Relaxed crystal structures

CaNbB4 (Pbam), relaxed in r2SCAN:
{"group": "Pbam", "cell": {"a": 6.157, "b": 11.923, "c": 3.625}, "sites": [["Ca", "4g", 0.1259, 0.1522, 0], ["Nb", "4g", 0.1323, 0.4141, 0], ["B", "4h", 0.2977, 0.3126, 0.5], ["B", "4h", 0.3681, 0.4674, 0.5], ["B", "4h", 0.3846, 0.0476, 0.5], ["B", "4h", 0.4791, 0.1941, 0.5]]}

HfNbB3 (Cmcm), relaxed in PBEsol:
{"group": "Cmcm", "cell": {"a": 3.361, "b": 19.539, "c": 3.143}, "sites": [["Hf", "4c", 0, 0.0698, 0.25], ["Nb", "4c", 0, 0.7959, 0.25], ["B", "4c", 0, 0.3836, 0.25], ["B", "4c", 0, 0.4767, 0.25], ["B", "4c", 0, 0.6655, 0.25]]}

TaNb4B6 (Cmmm), relaxed in r2SCAN:
{"group": "Cmmm", "cell": {"a": 3.152, "b": 22.79, "c": 3.299}, "sites": [["Ta", "2a", 0, 0, 0], ["Nb", "4i", 0, 0.386, 0], ["Nb", "4j", 0, 0.1942, 0.5], ["B", "4i", 0, 0.2726, 0], ["B", "4j", 0, 0.0814, 0.5], ["B", "4j", 0, 0.4606, 0.5]]}
